Relaxed structures: R-3c TeO3(01-12) on R-3c Ga2O3(10-11)

2 cells of TeO3(01-12) on 2 of Ga2O3(10-11), with [01-1-1] along [1-210]; the film is strained by −3.8% and −3.8% in the plane and −0.8% along its normal. The learned potential PET-MAD placed the film on the substrate, for up to three pairs of terminations. DFT then relaxed up to 6 Å on each side of the interface, with the rest of the substrate held and the rest of the film rigid, and the same atoms of each slab alone.

The interface (36 Ga, 126 O and 24 Te atoms), relaxed in r2SCAN+rVV10:
186
Lattice="4.9855 0 0 0 9.3991 0 0 0 53.76" pbc="T T F"
O 1.039 4.528 6.733
O 3.531 9.228 6.733
Ga 2.547 3.928 7.476
Ga 0.054 8.627 7.476
O 3.785 2.564 7.585
O 1.293 7.264 7.585
Ga 2.792 0.969 7.941
Ga 0.299 5.668 7.941
O 0.962 0.725 8.224
O 3.454 5.424 8.224
O 1.707 3.15 9.039
O 4.2 7.849 9.039
Ga 0.027 2.318 9.138
Ga 2.52 7.018 9.138
O 3.581 0.952 9.704
O 1.088 5.652 9.704
Ga 2.489 4.293 10.287
Ga 4.981 8.993 10.287
O 4.247 3.575 10.479
O 1.755 8.275 10.479
O 0.776 1.322 10.946
O 3.269 6.022 10.946
Ga 2.5 0.604 11.302
Ga 0.008 5.304 11.302
O 1.485 3.942 11.822
O 3.978 8.642 11.822
Ga 0 2.582 12.196
Ga 2.493 7.282 12.196
O 3.249 1.837 12.571
O 0.756 6.537 12.571
O 4.229 4.328 13.01
O 1.736 9.028 13.01
Ga 2.493 3.583 13.386
Ga 0 8.283 13.386
O 0.98 2.238 13.818
O 3.473 6.938 13.818
Ga 2.493 0.894 14.251
Ga 0 5.593 14.251
O 4.229 0.149 14.626
O 1.736 4.848 14.626
O 3.249 2.64 15.065
O 0.756 7.339 15.065
Ga 0 1.895 15.441
Ga 2.493 6.594 15.441
O 1.513 0.55 15.873
O 4.005 5.249 15.873
Ga 2.493 3.905 16.306
Ga 0 8.604 16.306
O 0.756 3.159 16.681
O 3.249 7.859 16.681
O 4.229 0.951 17.12
O 1.736 5.65 17.12
Ga 2.493 0.206 17.496
Ga 0 4.905 17.496
O 3.473 3.561 17.928
O 0.98 8.26 17.928
Ga 0 2.216 18.361
Ga 2.493 6.915 18.361
O 1.736 1.471 18.736
O 4.229 6.17 18.736
O 0.756 3.962 19.175
O 3.249 8.661 19.175
Ga 2.493 3.235 19.548
Ga 0.002 7.911 19.541
O 4 1.886 19.988
O 1.516 6.558 19.983
Ga 2.491 0.544 20.387
Ga 0 5.227 20.418
O 3.254 4.462 20.797
O 0.776 9.182 20.78
O 1.707 2.256 21.231
O 4.213 6.956 21.205
Ga 4.962 1.562 21.636
Ga 2.49 6.176 21.631
O 3.555 0.183 21.982
O 0.986 4.857 22.039
Ga 0.049 8.198 22.401
Ga 2.462 3.484 22.5
O 1.684 7.42 22.799
O 4.125 2.703 22.92
O 1.004 0.523 23.325
O 3.36 5.255 23.257
Ga 2.56 8.948 23.433
Ga 4.972 4.317 23.61
O 4.023 7.981 24.007
O 1.413 3.261 24.066
Ga 0.784 1.664 24.792
Ga 3.503 6.388 24.757
O 4.684 5.147 25.477
O 4.591 0.67 25.738
O 2.012 6.438 25.72
O 2.257 1.468 25.815
O 3.948 3.075 26.844
O 1.454 3.803 26.826
O 3.928 7.803 26.854
O 1.447 8.591 26.918
Te 4.853 4.628 27.412
Te 2.36 2.246 27.497
Te 2.309 7.014 27.484
Te 4.827 9.393 27.467
O 3.224 5.41 27.938
O 0.694 6.208 28.011
O 0.727 1.539 28.117
O 3.238 0.711 28.157
O 2.557 3.028 29.234
O 0.05 3.939 29.201
O 2.538 7.694 29.238
O 0.053 8.614 29.227
O 1.844 0.719 30.448
O 1.834 5.428 30.422
O 4.331 6.207 30.421
O 4.348 1.522 30.452
Te 2.727 2.285 31
Te 0.226 4.633 30.985
Te 2.726 6.983 31.01
Te 0.227 9.335 30.992
O 3.586 3.875 31.546
O 3.586 8.574 31.546
O 1.115 3.066 31.572
O 1.115 7.765 31.572
O 0.342 0.671 32.766
O 2.909 1.549 32.762
O 0.342 5.37 32.766
O 2.909 6.248 32.762
O 4.649 3.045 33.98
O 2.138 3.853 33.954
O 4.649 7.744 33.98
O 2.138 8.553 33.954
Te 3.01 2.284 34.524
Te 0.52 4.633 34.523
Te 3.01 6.984 34.524
Te 0.52 9.333 34.523
O 3.887 0.716 35.091
O 1.371 1.525 35.065
O 3.887 5.415 35.091
O 1.371 6.224 35.065
O 3.113 3.02 36.285
O 0.695 3.899 36.281
O 3.113 7.72 36.285
O 0.695 8.598 36.281
O 2.435 0.695 37.499
O 4.909 1.504 37.473
O 2.435 5.395 37.499
O 4.909 6.203 37.473
Te 3.291 2.284 38.042
Te 0.796 4.634 38.043
Te 3.291 6.983 38.042
Te 0.796 9.333 38.043
O 1.672 3.066 38.61
O 4.143 3.875 38.584
O 1.672 7.765 38.61
O 4.143 8.574 38.584
O 0.899 0.671 39.804
O 3.466 1.549 39.8
O 0.899 5.37 39.804
O 3.466 6.248 39.8
O 0.221 3.045 41.018
O 2.695 3.853 40.992
O 0.221 7.744 41.018
O 2.695 8.553 40.992
Te 1.074 4.643 41.525
Te 1.074 9.342 41.525
Te 3.579 2.287 41.629
Te 3.579 6.987 41.629
O 4.458 0.694 42.195
O 1.951 1.488 42.175
O 4.458 5.393 42.195
O 1.951 6.188 42.175
O 1.257 3.815 43.262
O 1.257 8.515 43.262
O 3.759 2.981 43.461
O 3.759 7.681 43.461
O 3.056 0.742 44.518
O 3.056 5.442 44.518
O 0.655 1.56 44.655
O 0.655 6.26 44.655
Te 1.449 4.576 44.94
Te 1.449 9.275 44.94
Te 3.952 2.26 45.337
Te 3.952 6.96 45.337
O 4.871 3.941 45.775
O 4.871 8.64 45.775
O 2.353 3.237 45.913
O 2.353 7.937 45.913
O 4.035 1.566 46.995
O 4.035 6.265 46.995

The strained slab of R-3c TeO3(01-12) alone (72 O and 24 Te atoms), relaxed in r2SCAN+rVV10:
96
Lattice="4.9855 0 0 0 9.3991 0 0 0 34.56" pbc="T T F"
O 0.992 1.208 6.854
O 3.483 5.689 6.857
O 3.706 3.096 7.48
O 1.213 3.805 7.482
O 4.077 7.946 7.501
O 1.583 8.35 7.499
Te 0.072 0.014 8.196
Te 2.122 2.253 8.198
Te 4.614 4.646 8.201
Te 2.564 6.883 8.198
O 3.276 0.756 8.363
O 0.783 6.142 8.366
O 0.735 1.492 9.223
O 3.225 5.405 9.227
O 2.629 2.959 9.931
O 0.142 3.94 9.934
O 2.49 7.699 9.948
O 0.004 8.6 9.949
O 1.874 0.669 11.243
O 4.325 1.492 11.198
O 1.826 5.42 11.204
O 4.377 6.246 11.238
Te 2.718 2.275 11.738
Te 0.221 4.629 11.739
Te 2.724 6.983 11.741
Te 0.226 9.319 11.741
O 1.113 3.057 12.316
O 3.584 3.866 12.291
O 1.113 7.756 12.316
O 3.584 8.565 12.291
O 0.34 0.662 13.51
O 2.908 1.54 13.507
O 0.34 5.361 13.51
O 2.908 6.24 13.507
O 4.647 3.036 14.725
O 2.136 3.845 14.699
O 4.647 7.736 14.725
O 2.136 8.544 14.699
Te 3.008 2.275 15.268
Te 0.518 4.625 15.267
Te 3.008 6.975 15.268
Te 0.518 9.324 15.267
O 3.885 0.707 15.835
O 1.369 1.516 15.81
O 3.885 5.407 15.835
O 1.369 6.216 15.81
O 3.111 3.011 17.029
O 0.693 3.89 17.026
O 3.111 7.711 17.029
O 0.693 8.589 17.026
O 2.433 0.686 18.244
O 4.907 1.495 18.218
O 2.433 5.386 18.244
O 4.907 6.194 18.218
Te 3.289 2.275 18.786
Te 0.794 4.625 18.788
Te 3.289 6.974 18.786
Te 0.794 9.325 18.788
O 4.141 3.866 19.329
O 4.141 8.565 19.329
O 1.671 3.057 19.354
O 1.671 7.756 19.354
O 0.897 0.662 20.548
O 3.465 1.54 20.545
O 0.897 5.361 20.548
O 3.465 6.24 20.545
O 2.693 3.845 21.737
O 2.693 8.544 21.737
O 0.219 3.036 21.763
O 0.219 7.736 21.763
Te 1.072 4.634 22.269
Te 1.072 9.333 22.269
Te 3.578 2.278 22.373
Te 3.578 6.978 22.373
O 4.456 0.685 22.939
O 1.949 1.48 22.92
O 4.456 5.384 22.939
O 1.949 6.179 22.92
O 1.255 3.806 24.007
O 1.255 8.506 24.007
O 3.757 2.972 24.206
O 3.757 7.672 24.206
O 3.054 0.733 25.262
O 3.054 5.433 25.262
O 0.653 1.551 25.4
O 0.653 6.251 25.4
Te 1.447 4.567 25.684
Te 1.447 9.267 25.684
Te 3.95 2.251 26.082
Te 3.95 6.951 26.082
O 4.869 3.932 26.519
O 4.869 8.632 26.519
O 2.351 3.228 26.657
O 2.351 7.928 26.657
O 4.034 1.557 27.739
O 4.034 6.256 27.739
